Relaxed point defects in ScIn3Cu4Si4S16 (P-4)

Each is one defect in a periodic cell, named by the atoms that it adds and removes. Nearby atoms may have rearranged, and its site needn't be the most stable one. Unless it was free, the lattice is the bulk crystal's, which may come from another functional.

One S vacancy (Cu8In6S31Sc2Si8, charge +2), loosely relaxed in r2SCAN:
55
Lattice="-7.9306 -7.9306 0 7.9306 -7.9306 0 0 -7.9306 9.7312" pbc="T T T"
Cu 0.05 -3.904 0.009
In -3.965 -11.85 0.078
Cu -3.962 -7.963 0.087
In -3.857 -3.934 0.075
S 1.878 -11.739 1.275
S -5.854 -8.107 1.344
S -2.004 -7.82 1.313
S -1.863 -11.981 1.401
S 5.914 -7.73 1.366
S -1.783 -4.142 1.379
S 1.88 -3.825 1.378
Si -1.938 -6.006 2.417
Si -1.982 -13.83 2.461
Si -5.925 -9.921 2.46
Si 2.168 -10.614 2.993
S 4.064 -9.862 3.374
S 4.148 -13.763 3.487
S -3.857 -13.72 3.493
S -4.091 -10.014 3.533
S -0.096 -6.151 3.505
S 0.178 -17.765 3.558
S -0.18 -13.971 3.598
S 0.37 -9.862 3.695
Cu 3.81 -11.748 4.673
In -3.96 -7.914 4.846
In 0.032 -4.049 4.835
Cu 0.068 -15.878 4.857
In -4.022 -15.735 4.881
Cu -3.999 -11.865 4.859
Cu 0.02 -7.909 4.968
In -0.108 -11.963 5.051
S -1.871 -16.139 6.141
S 5.764 -11.87 6.082
S 1.902 -15.726 6.225
S 2.105 -12.058 6.178
S -5.817 -12.041 6.223
S -1.878 -8.086 6.219
S -2.203 -11.753 6.271
S 1.897 -7.771 6.297
Si -2.018 -18.037 7.227
Si 2.029 -13.896 7.292
Si -5.889 -13.841 7.342
Si -2.025 -9.904 7.329
S -3.828 -17.746 8.345
S -0.295 -17.81 8.422
S 4.066 -17.717 8.423
S 3.841 -13.901 8.409
S -0.204 -9.998 8.416
S 0.284 -21.643 8.517
S -4.015 -14 8.458
S 0.261 -13.709 8.455
Sc -1.384 -15.513 8.665
Cu 4.492 -15.752 9.41
Cu -0.105 -19.71 9.705
Sc -7.9 -15.852 9.726

One S vacancy (Cu8In6S31Sc2Si8, charge -2), loosely relaxed in r2SCAN:
55
Lattice="-7.9306 -7.9306 0 7.9306 -7.9306 0 0 -7.9306 9.7312" pbc="T T T"
Cu -0.067 -4.107 0.024
In 3.92 -11.901 0.115
Cu 0.113 -11.619 0.213
Sc 0.08 -7.933 0.231
S 6.081 -7.635 0.988
S -5.93 -8.07 1.122
S 1.924 -3.697 1.115
S -2.167 -7.76 1.294
S -1.831 -11.956 1.364
S 2.238 -8.206 1.363
S -1.888 -4.16 1.42
S 1.929 -11.778 1.577
Si -2.048 -13.886 2.315
Si -6.024 -9.852 2.287
Si -2.036 -6.018 2.476
Si 2.171 -9.913 2.638
S -3.939 -13.823 3.181
S -4.217 -9.991 3.428
S 0.111 -17.744 3.479
S -0.16 -6.179 3.499
S 4.13 -13.763 3.643
S 0.259 -9.801 3.636
S -0.407 -14.188 3.713
S 3.908 -9.952 3.768
Cu -3.951 -12.01 4.562
In -0.014 -11.989 4.83
In 0.006 -4.024 4.754
In 3.821 -15.908 4.865
Cu 4.086 -11.87 4.984
Cu -0.064 -7.944 4.991
Cu -0.546 -16.252 5.328
In -3.55 -15.588 5.359
S -5.784 -12.159 5.984
S -2.206 -11.804 6.032
S 1.723 -15.69 6.158
S 2.085 -12.102 6.203
S -2.013 -8.177 6.224
S 6.014 -11.767 6.267
S 1.519 -7.799 6.678
Si -1.548 -17.635 6.986
Si -2.121 -10.055 7.245
Si 1.928 -13.907 7.317
Si -6.039 -13.773 7.352
S -3.502 -17.573 8.123
S 4 -17.822 8.371
S 3.75 -13.988 8.416
S -4.137 -13.89 8.38
S 0.111 -13.897 8.438
S -0.363 -10.21 8.387
S -0.002 -17.795 8.535
S 0.218 -21.351 8.573
Sc 0.152 -7.883 9.156
In -3.8 -19.653 9.528
Cu -3.989 -15.863 9.589
Cu 4.071 -15.917 9.699

One S vacancy (Cu8In6S31Sc2Si8, charge +1, atomic moments summing to 0.6 μB), loosely relaxed in r2SCAN:
55
Lattice="-7.9306 -7.9306 0 7.9306 -7.9306 0 0 -7.9306 9.7312" pbc="T T T"
Cu 0.019 -3.909 0.043
In -3.959 -11.851 0.082
In 4.035 -11.853 0.073
Cu -3.988 -7.936 0.099
S 1.872 -11.639 1.152
S -2.026 -7.805 1.316
S -1.84 -11.982 1.372
S -5.865 -8.09 1.365
S 5.968 -7.718 1.365
S -1.822 -4.133 1.387
S 1.878 -3.796 1.383
Si -1.954 -5.996 2.427
Si -1.947 -13.816 2.462
Si -5.927 -9.905 2.482
Si 2.139 -10.86 3.121
S 4.025 -9.857 3.322
S 4.134 -13.785 3.501
S -3.826 -13.71 3.482
S -0.107 -6.127 3.503
S 0.184 -17.746 3.589
S -0.162 -13.948 3.618
S -4.093 -10.008 3.556
S 0.317 -9.84 3.608
Cu 3.754 -11.804 4.691
In 3.883 -7.871 4.774
Cu 0.045 -15.852 4.892
In 3.979 -15.842 4.881
Cu -3.953 -11.876 4.868
Cu 0.041 -7.951 4.901
In 0.015 -4.038 4.85
In -0.048 -11.875 5.008
S -1.913 -16.122 6.132
S 5.753 -11.859 6.086
S 1.895 -15.698 6.244
S -5.801 -12.046 6.198
S -1.841 -8.1 6.204
S 1.905 -7.77 6.247
S 2.09 -12.046 6.308
S -2.152 -11.777 6.275
Si -2.029 -18.023 7.213
Si -5.879 -13.854 7.303
Si -1.996 -9.919 7.311
Si 2.008 -13.891 7.361
S -0.312 -17.788 8.404
S -3.828 -17.733 8.361
S 4.105 -17.716 8.396
S -4.014 -13.998 8.438
S 3.849 -13.923 8.442
S -0.192 -10.009 8.433
S 0.282 -21.646 8.458
S 0.284 -13.782 8.599
Sc -1.439 -15.507 8.657
Cu 4.55 -15.774 9.414
Cu -0.086 -19.7 9.673
Sc -7.877 -15.835 9.696

One S vacancy (Cu8In6S31Sc2Si8, charge -1, atomic moments summing to 0.7 μB), loosely relaxed in r2SCAN:
55
Lattice="-7.9306 -7.9306 0 7.9306 -7.9306 0 0 -7.9306 9.7312" pbc="T T T"
In 3.961 -11.903 0.013
Cu -0.008 -3.991 0.011
Cu 0.067 -11.906 0.054
Sc 0.046 -7.949 0.089
S -5.857 -8.062 1.246
S 1.952 -3.697 1.195
S -2.123 -7.742 1.266
S 5.866 -7.705 1.254
S -1.828 -12.046 1.366
S 1.915 -11.822 1.419
S 2.132 -8.177 1.353
S -1.872 -4.132 1.356
Si -5.955 -9.861 2.395
Si -2.007 -5.979 2.434
Si -2.112 -13.871 2.463
Si 2.073 -9.967 2.509
S -3.988 -13.769 3.409
S 0.167 -17.728 3.545
S -4.132 -9.989 3.498
S -0.145 -6.126 3.474
S 4.14 -13.767 3.587
S 3.856 -10.033 3.606
S 0.202 -9.871 3.555
S -0.454 -14.196 3.824
Cu -3.971 -11.925 4.76
In 0.032 -4.02 4.784
In 3.882 -15.871 4.903
In 0.003 -11.967 4.901
Cu 4.044 -11.887 4.929
Cu 0.011 -7.971 4.878
In -3.627 -15.803 5.034
Cu -0.94 -16.078 5.375
S -5.815 -12.037 6.139
S 1.915 -7.731 6.149
S 1.74 -15.649 6.156
S 2.117 -12.053 6.216
S -2.142 -11.752 6.155
S 5.959 -11.729 6.206
S -1.898 -8.107 6.19
Si -1.65 -17.662 7.037
Si -5.932 -13.861 7.237
Si 1.968 -13.879 7.308
Si -2.025 -9.941 7.273
S -3.576 -17.594 8.16
S -4.089 -13.952 8.336
S 0.222 -21.673 8.412
S 4.082 -17.743 8.379
S 3.794 -13.967 8.41
S 0.162 -13.813 8.444
S -0.241 -10.04 8.418
S -0.079 -17.93 8.519
In -3.827 -19.663 9.569
Cu -3.979 -15.865 9.622
Cu 3.969 -15.864 9.727
Sc -0.005 -7.912 9.654

One Sc vacancy (Cu8In6S32ScSi8, charge -2, atomic moments summing to 0.8 μB), relaxed in r2SCAN:
55
Lattice="-7.9306 -7.9306 0 7.9306 -7.9306 0 0 -7.9306 9.7312" pbc="T T T"
In -3.974 -11.897 0.027
Cu -4.058 -7.977 0.087
Cu 4.049 -7.91 0.074
S 5.946 -7.757 1.241
S -1.866 -12.067 1.325
S 1.872 -11.743 1.327
S -5.951 -8.076 1.269
S 2.079 -8.127 1.291
S -2.073 -7.715 1.273
S -1.868 -4.11 1.338
S 1.863 -3.794 1.325
Si -5.951 -9.817 2.343
Si -1.992 -13.96 2.352
Si 1.994 -9.925 2.431
Si -1.994 -5.932 2.432
S 0.169 -17.746 3.524
S -0.188 -13.979 3.536
S -3.813 -13.76 3.506
S 4.115 -13.774 3.533
S -4.155 -10.04 3.526
S 3.814 -10.016 3.536
S 0.173 -9.809 3.536
S -0.173 -6.053 3.543
Cu 0 -15.865 4.837
Cu -3.947 -11.901 4.846
In -3.979 -15.825 4.861
In -7.883 -11.877 4.883
In -0.045 -11.913 4.891
Cu 3.975 -11.893 4.858
In -3.937 -7.969 4.855
Cu 0.001 -7.93 4.888
S -1.865 -16.034 6.195
S 1.873 -15.683 6.184
S -5.791 -12.089 6.193
S 2.102 -12.056 6.176
S 5.841 -11.76 6.187
S -2.12 -11.741 6.22
S -1.87 -8.109 6.206
S 1.878 -7.762 6.201
Si -1.996 -17.865 7.289
Si 1.997 -13.863 7.294
Si -6.019 -13.882 7.377
Si -1.89 -9.925 7.381
S 0.147 -21.766 8.426
S -0.204 -17.952 8.435
S -3.808 -17.738 8.398
S 4.137 -17.737 8.4
S -4.133 -14.009 8.415
S 3.811 -13.994 8.405
S 0.204 -13.766 8.434
S -0.152 -9.924 8.462
Cu 0.018 -19.906 9.664
Sc 0.004 -15.854 9.712
In -3.96 -11.902 9.706
Cu -0.034 -11.807 9.667

One Si vacancy (Cu8In6S32Sc2Si7, charge -4), loosely relaxed in r2SCAN:
55
Lattice="-7.9306 -7.9306 0 7.9306 -7.9306 0 0 -7.9306 9.7312" pbc="T T T"
Sc 0.051 -15.716 0.04
Cu -0.01 -4.014 0
In 3.71 -11.891 0.205
Sc 0.176 -7.933 0.15
S 5.845 -7.662 1.211
S -1.879 -12.073 1.287
S -5.802 -8.126 1.346
S 2.131 -7.852 1.276
S -2.088 -7.667 1.274
S -1.913 -4.136 1.303
S 1.746 -12.26 1.419
S 1.866 -3.839 1.362
Si -2.018 -13.864 2.445
Si -5.92 -9.932 2.45
Si -2.005 -5.92 2.447
S 3.986 -10.101 3.402
S -0.21 -9.687 3.384
S 0.175 -17.724 3.533
S -4.096 -10.055 3.544
S -0.243 -13.967 3.602
S -3.795 -13.785 3.589
S 4.158 -13.747 3.631
S -0.211 -6.056 3.604
In 0.028 -11.636 4.643
In 3.99 -8.164 4.678
In -0.026 -19.818 4.896
Cu -0.048 -15.861 4.909
Cu -3.851 -11.906 4.921
Cu 4.081 -11.755 4.873
Cu -0.104 -8.038 4.872
In -3.89 -7.947 4.872
S 1.891 -15.663 6.15
S -5.801 -12.055 6.141
S 2.093 -12.014 6.083
S 1.893 -7.774 6.065
S -1.881 -16.017 6.274
S -2.011 -11.763 6.283
S 5.879 -11.75 6.306
S -1.904 -8.102 6.346
Si -5.904 -13.919 7.2
Si 1.965 -13.797 7.22
Si -1.911 -17.834 7.374
Si -2.02 -9.962 7.397
S 0.147 -21.777 8.2
S 3.84 -13.917 8.247
S -4.109 -13.955 8.321
S -3.779 -17.737 8.44
S 0.207 -13.792 8.388
S -0.146 -17.987 8.53
S 4.091 -17.764 8.488
S -0.229 -9.947 8.578
Cu 0.055 -19.994 9.709
Cu -3.972 -15.79 9.692
Cu 3.889 -15.772 9.665
In 3.951 -11.938 9.728

One Si vacancy (Cu8In6S32Sc2Si7, charge -3, atomic moments summing to 0.7 μB), loosely relaxed in r2SCAN:
55
Lattice="-7.9306 -7.9306 0 7.9306 -7.9306 0 0 -7.9306 9.7312" pbc="T T T"
Sc 0.01 -15.813 0.025
Cu 0.132 -11.984 0.033
Cu 0.002 -4.017 0.012
Sc 0.172 -7.935 0.141
In 3.763 -11.869 0.187
S 5.821 -7.67 1.207
S -1.874 -12.064 1.298
S -5.827 -8.12 1.325
S 2.112 -7.92 1.331
S -2.081 -7.699 1.283
S -1.896 -4.142 1.313
S 1.881 -3.829 1.358
S 1.792 -11.941 1.488
Si -2.013 -13.867 2.434
Si -5.918 -9.924 2.446
Si -2.004 -5.94 2.439
S 4.015 -10.087 3.362
S -0.108 -9.744 3.391
S 0.18 -17.728 3.536
S -4.1 -10.042 3.55
S -0.221 -13.978 3.57
S -3.801 -13.776 3.566
S 4.145 -13.75 3.605
S -0.207 -6.067 3.59
In -0.005 -11.697 4.696
In 3.96 -8.131 4.661
Cu 4.017 -11.717 4.835
Cu -0.034 -8.081 4.84
Cu -0.045 -15.857 4.899
Cu -3.893 -11.905 4.909
In 7.902 -11.898 4.885
In -3.909 -7.936 4.88
S 2.085 -12.021 6.105
S 1.899 -7.77 6.113
S -1.905 -16.023 6.228
S 1.883 -15.669 6.159
S -5.821 -12.06 6.162
S -2.05 -11.788 6.262
S 5.848 -11.752 6.265
S -1.871 -8.125 6.293
Si -5.903 -13.904 7.245
Si 1.967 -13.812 7.239
Si -1.94 -17.832 7.339
Si -2.02 -9.977 7.363
S 0.194 -21.746 8.335
S 3.833 -13.936 8.277
S -3.798 -17.738 8.414
S -4.115 -13.947 8.384
S 0.204 -13.798 8.398
S -0.172 -17.968 8.492
S 4.096 -17.759 8.454
S -0.218 -10.003 8.52
Cu -3.965 -15.822 9.707
Cu 3.838 -15.789 9.691
In 3.964 -11.924 9.723

One In vacancy (Cu8In5S32Sc2Si8, charge -3), loosely relaxed in r2SCAN:
55
Lattice="-7.9306 -7.9306 0 7.9306 -7.9306 0 0 -7.9306 9.7312" pbc="T T T"
Cu 0 -3.966 0.006
Sc -0.01 -15.667 0.535
Sc 0.009 -8.118 0.513
S -1.94 -12.147 1.233
S 1.937 -11.68 1.245
S 2.323 -8.02 1.256
S 5.604 -7.856 1.275
S -2.263 -7.604 1.331
S -1.955 -4.048 1.326
S 1.955 -3.88 1.32
S -5.667 -8.232 1.362
Si 2.002 -9.817 2.336
Si -2.006 -13.99 2.356
Si -5.786 -10.023 2.469
Si -2.139 -5.838 2.468
S -0.028 -14.235 2.975
S 0.033 -9.551 2.96
S 0.267 -17.797 3.485
S -0.262 -6.013 3.488
S -3.676 -13.716 3.667
S 4.041 -13.696 3.671
S -4.049 -10.096 3.684
S 3.667 -10.071 3.658
Cu -0.002 -15.795 4.672
Cu -0.013 -8.007 4.676
In 3.966 -7.93 4.857
In 0.002 -3.976 4.876
In 3.975 -15.857 4.962
Cu -3.718 -11.872 5.105
Cu 3.739 -11.911 5.093
S -1.801 -15.999 6.118
S 1.792 -15.649 6.13
S 1.805 -7.81 6.113
S -5.829 -12.146 6.171
S 5.84 -11.676 6.18
S -1.786 -8.143 6.156
S 1.853 -12.01 6.32
S -1.842 -11.793 6.347
Si -1.918 -17.788 7.286
Si -6.009 -13.954 7.288
Si 1.893 -13.809 7.298
Si -1.891 -9.987 7.312
S 4.08 -17.715 8.215
S 3.849 -14.014 8.21
S -3.786 -17.715 8.314
S -4.142 -14.018 8.318
S 0.185 -21.794 8.501
S -0.181 -17.874 8.5
S 0.294 -13.977 8.736
S -0.289 -9.815 8.749
Cu 3.974 -15.853 9.468
Cu -3.983 -15.87 9.62
In 3.952 -11.958 9.561
In -3.955 -11.843 9.565
Cu 0.005 -19.829 9.705

One In vacancy (Cu8In5S32Sc2Si8, charge -2, atomic moments summing to 0.8 μB), relaxed in r2SCAN:
55
Lattice="-7.9306 -7.9306 0 7.9306 -7.9306 0 0 -7.9306 9.7312" pbc="T T T"
Sc 0.003 -15.644 0.545
Sc -0.006 -8.137 0.503
S 2.332 -8.063 1.218
S -1.924 -12.119 1.258
S 1.923 -11.699 1.271
S 5.606 -7.834 1.278
S -2.266 -7.61 1.327
S -1.947 -4.047 1.319
S 1.952 -3.879 1.314
S -5.661 -8.23 1.363
Si 2.013 -9.833 2.343
Si -2.005 -13.969 2.366
Si -5.801 -10.022 2.465
Si -2.129 -5.842 2.46
S -0.031 -14.234 2.992
S 0.043 -9.525 2.964
S 0.251 -17.794 3.473
S -0.249 -6.008 3.474
S -3.685 -13.716 3.667
S 4.052 -13.701 3.669
S -4.057 -10.101 3.679
S 3.676 -10.072 3.664
Cu -0.004 -15.803 4.675
Cu -0.006 -7.987 4.676
In -3.959 -15.862 4.864
In 0 -3.969 4.864
In 3.968 -15.862 4.955
Cu -3.714 -11.871 5.126
Cu 3.72 -11.924 5.107
S -1.802 -16 6.124
S 1.789 -15.642 6.129
S -1.783 -8.156 6.145
S 1.814 -7.806 6.122
S -5.835 -12.13 6.176
S 5.84 -11.695 6.179
S 1.821 -12.022 6.299
S -1.844 -11.785 6.338
Si -1.925 -17.797 7.278
Si -6 -13.947 7.29
Si 1.887 -13.819 7.306
Si -1.892 -9.967 7.328
S 4.069 -17.741 8.212
S 3.844 -13.995 8.214
S -3.791 -17.723 8.309
S -4.13 -14.011 8.314
S 0.189 -21.787 8.496
S -0.185 -17.884 8.489
S 0.284 -13.981 8.734
S -0.287 -9.804 8.747
Cu 4.001 -15.863 9.451
Cu -3.982 -15.872 9.611
In -3.974 -11.86 9.597
In 3.974 -11.946 9.591
Cu 0.006 -19.829 9.703
Cu 0.005 -11.892 9.708

One interstitial S atom (Cu8In6S33Sc2Si8, charge -2), relaxed in r2SCAN:
57
Lattice="-7.9306 -7.9306 0 7.9306 -7.9306 0 0 -7.9306 9.7312" pbc="T T T"
Cu -0.043 -11.922 0.042
Cu 3.895 -7.979 0.002
Sc 7.899 -8.06 0.15
S -1.319 -5.535 0.146
Cu -3.778 -8 0.164
In 4.193 -11.832 0.271
Cu -0.408 -3.405 0.37
S 1.938 -8.077 1.242
S 1.747 -3.837 1.201
S -1.954 -12.083 1.327
S 1.859 -11.67 1.328
S -5.799 -8.206 1.347
S 5.773 -7.756 1.363
S -2.09 -7.996 1.732
S 5.941 -11.304 2.021
Si -1.853 -5.721 2.21
Si -5.894 -10.04 2.417
Si 1.869 -9.848 2.424
Si -2.056 -13.878 2.469
S 4.206 -13.624 3.313
S -4.071 -10.3 3.445
S -0.116 -6.016 3.517
S 0.317 -17.767 3.644
S -0.217 -13.997 3.555
S -3.886 -13.783 3.567
S 3.633 -9.903 3.604
S 0.099 -9.832 3.608
In -3.612 -7.986 4.246
Cu 4.028 -11.873 4.747
Cu 0.129 -15.852 4.895
In -7.891 -11.949 4.924
Cu 0.041 -7.894 4.877
In -3.996 -15.825 4.968
Cu -4.027 -11.984 4.989
In 0.068 -11.938 4.967
S 2.283 -15.788 5.762
S 2.255 -12.112 6.131
S -1.895 -8.113 6.098
S -1.835 -16.089 6.166
S -2.095 -11.789 6.222
S 5.832 -11.772 6.174
S 1.853 -7.746 6.298
S -5.853 -12.073 6.362
Si 2.268 -14.082 7.008
Si -2.029 -9.911 7.242
Si -1.973 -17.897 7.306
Si -5.974 -13.895 7.48
S 0.419 -14.193 7.864
S 3.969 -14.081 8.322
S -0.191 -9.97 8.335
S 4.124 -17.786 8.409
S -3.805 -17.74 8.4
S -0.225 -17.95 8.477
S 0.128 -21.816 8.57
S -4.186 -13.988 8.618
In 3.887 -11.973 9.645
Sc -0.23 -15.727 9.715

One interstitial S atom (Cu8In6S33Sc2Si8, charge -1, atomic moments summing to 0.7 μB), loosely relaxed in r2SCAN:
57
Lattice="-7.9306 -7.9306 0 7.9306 -7.9306 0 0 -7.9306 9.7312" pbc="T T T"
Cu -0.047 -11.878 0.038
Sc -0.15 -7.796 0.042
Sc -0.006 -15.853 0.065
Cu -3.806 -8.007 0.117
In 4.065 -11.819 0.167
S -1.488 -5.576 0.248
Cu -0.413 -3.601 0.341
S 1.771 -3.85 1.236
S -1.947 -12.059 1.336
S -5.815 -8.19 1.307
S 2.029 -8.111 1.253
S 5.822 -7.745 1.324
S 1.848 -11.712 1.356
S -2.089 -8.121 1.672
S 5.857 -11.317 1.875
Si -1.941 -5.981 2.28
Si -2.032 -13.876 2.449
Si -5.919 -10.008 2.405
Si 1.944 -9.878 2.432
S 4.169 -13.712 3.385
S -0.19 -13.996 3.531
S -3.859 -13.79 3.55
S -4.099 -10.233 3.459
S -0.143 -6.048 3.492
S 0.266 -17.743 3.597
S 3.742 -9.955 3.59
S 0.176 -9.827 3.611
In -3.783 -8.005 4.491
Cu 4.051 -11.898 4.786
Cu 0.063 -15.846 4.896
Cu -3.963 -11.969 4.946
In 0.081 -11.943 4.939
Cu 0.04 -7.895 4.861
In 0.034 -4.006 4.87
In -3.956 -15.836 4.952
S 2.127 -15.803 5.935
S 2.253 -12.112 6.124
S -1.874 -8.128 6.111
S -1.823 -16.018 6.22
S -2.063 -11.8 6.221
S 5.87 -11.747 6.176
S -5.834 -12.064 6.263
S 1.861 -7.747 6.258
Si 2.267 -14.033 7.089
Si -1.944 -17.864 7.307
Si -2.023 -9.928 7.252
Si -5.981 -13.867 7.394
S 0.521 -13.967 8.155
S 4.04 -14.055 8.295
S 4.093 -17.763 8.352
S -3.792 -17.748 8.377
S -0.225 -9.974 8.415
S 0.113 -21.718 8.47
S -0.193 -17.904 8.484
S -4.212 -13.98 8.56
In 3.906 -11.967 9.644
Cu 3.955 -15.887 9.696

One interstitial Cu atom (Cu9In6S32Sc2Si8, charge +1), relaxed in r2SCAN:
57
Lattice="-7.9306 -7.9306 0 7.9306 -7.9306 0 0 -7.9306 9.7312" pbc="T T T"
Cu -0.088 -11.937 0.041
In 3.944 -11.901 0.022
Cu -3.953 -7.962 -0.001
Sc 7.864 -7.968 0.066
S 2.013 -8.038 1.246
S -2.034 -7.744 1.246
S 1.824 -11.672 1.319
S -5.852 -8.24 1.267
S 5.715 -7.744 1.272
S -1.866 -4.097 1.342
S 1.848 -3.928 1.28
S -1.981 -12.04 1.35
Si -2.124 -13.889 2.398
Si -5.949 -10.002 2.44
Si 1.941 -9.867 2.44
Si -1.966 -5.953 2.378
Cu 1.925 -6.018 2.394
S 0.138 -17.797 3.497
S -0.319 -14.021 3.519
S 4.152 -13.788 3.484
S -4.129 -10.098 3.524
S 3.783 -9.975 3.496
S 0.109 -9.765 3.511
S -3.965 -13.793 3.575
S -0.131 -6.054 3.565
Cu -0.046 -15.912 4.818
In -0.064 -11.895 4.817
Cu 3.948 -11.883 4.775
In -3.987 -7.962 4.81
Cu -4.027 -11.908 4.914
Cu -0.044 -7.944 4.906
In -0.022 -19.813 4.956
In 3.912 -7.973 4.965
S 1.831 -15.695 6.121
S 2.075 -12.046 6.077
S -1.876 -16.067 6.202
S -2.132 -11.777 6.193
S 5.765 -11.798 6.172
S -1.925 -8.096 6.198
S -5.863 -12.063 6.266
S 1.808 -7.783 6.256
Si 1.951 -13.852 7.193
Si -2.028 -17.906 7.276
Si -2.034 -9.938 7.277
Si -5.985 -13.89 7.363
S -3.863 -17.744 8.349
S 3.785 -14.009 8.281
S 0.155 -13.742 8.322
S -0.237 -18.026 8.404
S 4.058 -17.771 8.358
S -4.14 -14.003 8.43
S -0.238 -10.004 8.416
S 0.146 -21.753 8.491
Sc -0.038 -15.859 9.554
Cu 3.886 -15.865 9.633
In 3.946 -11.933 9.615
Cu -0.059 -11.902 9.675

One interstitial Sc atom (Cu8In6S32Sc3Si8, charge +3), loosely relaxed in r2SCAN:
57
Lattice="-7.9306 -7.9306 0 7.9306 -7.9306 0 0 -7.9306 9.7312" pbc="T T T"
Cu 3.94 -8.011 0.043
In 3.933 -11.84 0.066
Cu -0.079 -3.895 0.053
Cu -4 -7.933 0.164
S 1.975 -8.44 1.074
S 1.925 -3.647 1.205
S -1.986 -7.778 1.342
S 5.835 -7.757 1.28
S -1.847 -11.995 1.37
S 1.844 -11.874 1.383
S -5.891 -8.073 1.391
Sc 1.415 -6.139 1.439
S -1.891 -4.097 1.418
Si -2.056 -13.875 2.369
Si -2.061 -5.962 2.431
Si 1.959 -10.044 2.473
Si -5.924 -9.844 2.545
S -3.994 -13.789 3.386
S 3.799 -10.092 3.545
S -0.137 -6.092 3.521
S 0.152 -17.784 3.566
S -0.293 -14.004 3.555
S 4.102 -13.802 3.576
S -4.1 -10.041 3.577
S 0.142 -9.83 3.551
Cu 0.043 -15.861 4.845
Cu -3.939 -11.969 4.833
In 3.856 -7.955 4.781
In 3.97 -15.886 4.939
In -0.018 -11.915 4.88
Cu 3.895 -11.943 4.9
Cu 0.013 -7.992 4.911
In 0.084 -19.828 4.987
S -1.9 -16.133 6.087
S -5.732 -12.077 6.244
S 5.826 -11.916 6.181
S -2.102 -11.83 6.217
S -1.857 -8.119 6.24
S 1.842 -15.713 6.254
S 2.062 -12.07 6.273
S 1.872 -7.797 6.252
Si -1.996 -18.016 7.201
Si -5.894 -13.9 7.329
Si 2.003 -13.896 7.336
Si -2.001 -9.978 7.297
S -3.829 -17.668 8.297
S 4.084 -17.771 8.357
S -0.186 -10.031 8.406
S 0.286 -21.658 8.5
S -0.335 -17.755 8.461
S -4.026 -14.022 8.481
S 3.757 -14.001 8.547
Sc -1.57 -15.519 8.625
S 0.324 -13.847 8.757
In -3.814 -19.73 9.657
Cu -0.004 -19.696 9.72
Sc -0.01 -7.928 9.708

One interstitial Sc atom (Cu8In6S32Sc3Si8, charge +2, atomic moments summing to 0.7 μB), relaxed in r2SCAN:
57
Lattice="-7.9306 -7.9306 0 7.9306 -7.9306 0 0 -7.9306 9.7312" pbc="T T T"
Cu 0.062 -11.796 0.037
In 3.914 -11.869 0.054
In -3.819 -11.728 0.113
Cu 3.97 -8.129 0.093
Cu -4.091 -7.837 0.154
S 1.94 -8.525 1.046
S 1.798 -3.502 1.146
S 5.893 -7.754 1.24
S -1.764 -11.992 1.419
S -5.98 -7.981 1.391
S -2.13 -7.826 1.378
Sc 1.96 -6.079 1.362
S -1.922 -4.105 1.391
S 1.881 -11.914 1.46
Si -2.019 -13.889 2.367
Si -2.007 -5.98 2.405
Si 1.994 -10.041 2.497
Si -6.02 -9.776 2.52
S -4.02 -13.799 3.273
S -0.052 -6.098 3.397
S -4.179 -10.004 3.532
S 0.078 -17.748 3.583
S -0.325 -14.039 3.638
S 4.178 -13.765 3.606
S 3.832 -10.063 3.584
S 0.179 -9.844 3.592
Cu -4.001 -11.965 4.736
In 3.877 -7.914 4.825
Cu 0.055 -15.888 4.927
In 3.942 -15.859 4.904
In -0.005 -11.921 4.911
Cu 3.907 -11.905 4.927
Cu -0.002 -7.93 4.864
In 0.047 -4.033 4.867
S -2.161 -11.83 6.128
S -1.869 -16.155 6.177
S -5.778 -12.078 6.166
S 5.843 -11.928 6.191
S -1.889 -8.128 6.202
S 1.841 -7.789 6.245
S 1.871 -15.718 6.299
S 2.077 -12.084 6.301
Si -2.045 -10 7.235
Si -1.938 -18.058 7.251
Si -5.914 -13.878 7.289
Si 1.961 -13.895 7.393
S 4.063 -17.792 8.335
S -0.227 -10.071 8.314
S -3.766 -17.69 8.357
S -4.049 -14.002 8.419
S 0.275 -21.626 8.472
S -0.256 -17.827 8.488
Sc -1.488 -15.613 8.739
S 3.626 -13.971 8.769
S 0.305 -13.861 8.79
Sc -0.013 -7.947 9.585
Cu -0.174 -11.828 9.714

One interstitial Si atom (Cu8In6S32Sc2Si9, charge +4), loosely relaxed in r2SCAN:
57
Lattice="-7.9306 -7.9306 0 7.9306 -7.9306 0 0 -7.9306 9.7312" pbc="T T T"
Sc -0.062 -7.912 0.032
In 3.893 -12.019 0.204
S -5.89 -8.255 1.222
S 5.822 -7.792 1.218
S 1.862 -3.975 1.236
S -1.924 -12.048 1.303
S 2.025 -8.092 1.269
S -2.155 -7.771 1.296
S 1.755 -11.734 1.355
S -1.828 -4.092 1.509
Si -2.032 -13.918 2.342
Si -5.901 -10.079 2.276
Si 1.91 -9.883 2.426
Si -2.079 -6.018 2.438
S -0.171 -14.018 3.396
S -3.875 -13.796 3.402
S 3.976 -13.806 3.417
S -4.121 -10.146 3.433
S 3.74 -10.032 3.494
S 0.067 -9.767 3.5
S 0.229 -17.871 3.615
S -0.313 -5.879 3.709
Si 7.144 -11.749 4.024
In -3.879 -8.013 4.635
Cu -0.141 -15.84 4.746
Cu -3.973 -11.98 4.79
Cu 3.873 -11.959 4.754
In -0.078 -11.931 4.768
In 3.9 -7.905 4.759
Cu 0.013 -8.132 5.056
S 5.938 -11.71 5.798
S -5.979 -12.21 5.87
S 1.842 -15.73 5.972
S -1.911 -15.943 6.126
S 2.043 -12.146 6.101
S -2.161 -11.867 6.15
S -1.954 -8.141 6.21
S 1.892 -7.744 6.22
In 1.954 -18.021 7.103
Si -2.006 -17.812 7.061
Si -2.025 -10.037 7.191
Si 1.949 -13.892 7.283
Si -5.965 -13.844 7.308
S -3.763 -17.829 8.233
S 3.821 -14.063 8.254
S 0.131 -21.688 8.353
S -0.247 -18.002 8.392
S -4.121 -13.974 8.41
S 0.117 -13.848 8.35
S -0.324 -10.108 8.43
S 4.083 -17.817 8.487
Cu -4.014 -15.95 9.625
In 3.976 -11.984 9.626
Sc -0.04 -7.946 9.623
Cu -0.067 -19.899 9.727
Cu 3.902 -15.813 9.716
Cu -0.057 -11.987 9.715
